Relaxed crystal structures

Ti6OsSi (Pm-3), relaxed in r2SCAN:
{"group": "Pm-3", "cell": {"a": 5.009}, "sites": [["Si", "1a", 0, 0, 0], ["Os", "1b", 0.5, 0.5, 0.5], ["Ti", "6f", 0.249, 0, 0.5]]}

TiV11Ga3Si (Cm), relaxed in PBEsol:
{"group": "Cm", "cell": {"a": 9.432, "b": 9.535, "c": 6.68, "beta": 135.1}, "sites": [["Ti", "2a", 0.125, 0, 0.25], ["V", "2a", 0.3789, 0, 0.7748], ["V", "2a", 0.6169, 0, 0.2543], ["V", "2a", 0.8712, 0, 0.7299], ["Si", "2a", 0.2485, 0, 0.0043], ["Ga", "2a", 0.7469, 0, -0.0002], ["Ga", "4b", 0.2481, 0.2488, 0.5027], ["V", "4b", 0.4925, 0.123, 0.4886], ["V", "4b", 0.0065, 0.1233, 0.5229], ["V", "4b", 0.1288, 0.2455, 0.0034], ["V", "4b", 0.864, 0.2568, -0.0051]]}
